Relaxed surfaces of PClZn2 (Pna21)

Miller indices refer to the conventional cell with roughly a = 6.7 Å, b = 7.8 Å, c = 6.3 Å. A slab's termination, or an adsorbate's site, needn't be the most stable one. Unless it was free, the lattice is the bulk crystal's, which may come from another functional.

A (010) slab (8 Cl, 8 P and 16 Zn atoms), relaxed in r2SCAN:
32
Lattice="6.466 0 0 0 6.9956 0 0 0 27.9463" pbc="T T F"
P 6.179 4.032 6.317
Cl 3.496 6.689 7.182
Zn 5.656 5.913 7.443
Zn 4.679 3.268 7.768
Zn 1.307 3.488 7.75
Cl 0.17 0.31 8.966
P 2.951 2.831 9.101
Zn 2.843 0.553 9.301
Zn 2.744 4.221 10.923
Cl 0.213 4.301 11.137
P 3.477 6.352 11.11
Zn 5.726 6.602 11.334
Zn 2.427 0.482 12.779
P 0.205 0.879 12.962
Cl 3.45 3.008 12.972
Zn 6.116 3.074 13.199
Zn 6.116 6.571 14.747
P 0.205 4.376 14.984
Cl 3.45 6.505 14.974
Zn 2.427 3.98 15.168
Zn 5.726 3.104 16.612
Cl 0.213 0.804 16.809
P 3.477 2.855 16.836
Zn 2.744 0.723 17.023
Zn 2.843 4.051 18.645
P 2.951 6.329 18.845
Cl 0.17 3.808 18.981
Zn 4.679 6.766 20.178
Zn 1.307 6.986 20.196
Zn 5.656 2.415 20.503
Cl 3.496 3.191 20.764
P 6.179 0.534 21.629

A (011) slab (12 Cl, 12 P and 24 Zn atoms), relaxed in r2SCAN with the first 16 atoms held:
48
Lattice="6.9956 0 0 0 10.1118 0 0 0 27.911" pbc="T T F"
Cl 2.909 4.649 11.941
Cl 0.589 9.705 11.941
Zn 6.654 1.916 12.531
Zn 3.839 6.972 12.531
Cl 4.087 1.077 13.176
Cl 6.407 6.133 13.176
Zn 2.917 3.139 14.06
Zn 0.581 8.195 14.06
P 0.739 2.59 14.408
P 2.759 7.646 14.408
Zn 6.414 4.325 15.046
Zn 4.079 9.381 15.046
P 4.237 4.082 15.649
P 6.257 9.138 15.649
Zn 0.342 0.996 15.97
Zn 3.156 6.051 15.97
Cl 0.112 3.48 6.99
Cl 3.386 8.536 6.99
Zn 3.975 0.23 8.184
Zn 6.519 5.286 8.184
Cl 6.331 0.129 8.272
Cl 4.163 5.185 8.272
Zn 0.537 2.199 8.983
Zn 2.961 7.255 8.983
P 2.749 1.687 9.39
P 0.749 6.743 9.39
Zn 4.161 3.356 10.029
Zn 6.333 8.412 10.029
P 6.335 3.192 10.685
P 4.158 8.247 10.685
Zn 3.044 0.116 11.058
Zn 0.454 5.172 11.058
Cl 2.867 0.503 16.816
Cl 0.631 5.559 16.816
Zn 3.742 2.692 17.353
Zn 6.751 7.748 17.353
Cl 6.435 1.858 18.222
Cl 4.059 6.914 18.222
P 2.83 3.101 19.423
P 0.668 8.157 19.423
Zn 0.55 3.333 19.712
Zn 2.948 8.389 19.712
Zn 3.457 1.186 20.385
Zn 4.538 4.181 20.369
Zn 0.041 6.241 20.385
Zn 5.955 9.237 20.369
P 6.467 4.386 21.427
P 4.027 9.441 21.427

A (100) slab (8 Cl, 8 P and 16 Zn atoms), relaxed in r2SCAN:
32
Lattice="6.466 0 0 0 7.7743 0 0 0 25.9108" pbc="T T F"
P 3.098 2.682 6.389
Cl 3.268 6.768 7.271
Zn 4.919 3.417 7.402
Zn 1.998 4.288 7.492
Zn 5.456 6.712 7.877
Zn 2.847 1.37 8.221
Cl 6.422 0.948 8.282
P 6.43 4.755 8.374
P 3.325 1.061 10.431
Zn 5.982 4.952 10.644
Zn 5.546 0.775 10.846
Cl 3.397 4.887 10.764
Zn 2.326 7.031 11.395
Cl 0.133 2.899 11.787
P 0.115 6.789 11.848
Zn 2.8 2.749 11.86
P 3.348 2.902 14.063
Zn 6.033 6.636 14.05
Cl 3.366 6.786 14.123
Zn 5.559 3.144 14.516
Cl 0.164 1 15.147
Zn 2.313 4.662 15.064
Zn 2.749 1.064 15.267
P 0.092 4.949 15.479
P 3.197 0.868 17.537
Cl 3.189 4.835 17.629
Zn 6.08 5.257 17.69
Zn 2.223 2.825 18.034
Zn 5.231 0.401 18.419
Zn 1.686 7.304 18.508
Cl 0.035 2.881 18.639
P 6.331 6.569 19.522

A (110) slab (16 Cl, 16 P and 32 Zn atoms), relaxed in r2SCAN with the first 24 atoms held:
64
Lattice="10.4584 0 0 0 12.9321 0 0 0 24.3404" pbc="T T F"
Zn 8.279 3.852 10.726
Zn 8.279 10.318 10.726
Cl 8.14 6.446 10.861
Cl 8.14 12.912 10.861
Cl 5.898 3.213 11.295
Cl 5.898 9.679 11.295
Zn 5.759 0.619 11.43
Zn 5.759 7.085 11.43
Cl 1.457 6.446 12.17
Cl 1.457 12.912 12.17
Zn 1.307 3.852 12.294
Zn 1.307 10.318 12.294
P 9.588 3.233 12.478
P 9.588 9.699 12.478
Zn 9.684 1.012 12.925
Zn 9.684 7.478 12.925
Zn 4.912 4.245 13.433
Zn 4.912 10.711 13.433
P 5.347 0 13.576
P 5.347 6.466 13.576
P 2.912 3.233 13.78
P 2.912 9.699 13.78
Zn 3.347 1.012 13.923
Zn 3.347 7.478 13.923
P 4.776 3.586 6.598
P 4.905 10.216 6.611
Cl 7.44 0.275 7.086
Zn 6.979 10.857 7.294
Zn 6.85 3.663 7.38
P 1.06 6.749 7.641
P 0.984 0.34 7.704
Zn 9.435 1.309 7.996
Zn 4.685 1.936 8.112
Zn 4.853 8.58 8.105
Zn 4.466 5.086 8.219
Zn 9.895 8.137 8.159
Zn 10.31 5.019 8.267
Zn 4.351 11.588 8.266
Zn 10.418 11.446 8.355
P 8.743 3.445 8.519
P 8.711 9.982 8.508
P 4.475 6.887 9.541
Zn 2.214 7.369 9.522
Zn 2.064 0.991 9.585
P 4.297 0.384 9.68
Cl 1.959 3.41 10.063
Cl 1.996 9.781 10.064
Zn 8.791 4.381 14.235
Zn 8.66 10.731 14.244
Zn 7.013 1.009 14.707
P 8.895 6.539 14.896
P 9.017 12.912 14.913
Cl 6.67 9.808 15.013
Cl 6.736 3.269 15.109
Zn 6.683 7.2 15.337
Zn 2.001 4.167 15.573
Zn 1.95 10.534 15.59
Zn 0.214 0.983 15.991
Zn 0.139 7.359 16.045
Cl 2.239 12.781 16.233
Cl 2.223 6.346 16.28
Cl 0.485 3.04 16.915
Cl 0.43 9.48 16.923
Cl 5.86 7.161 17.358
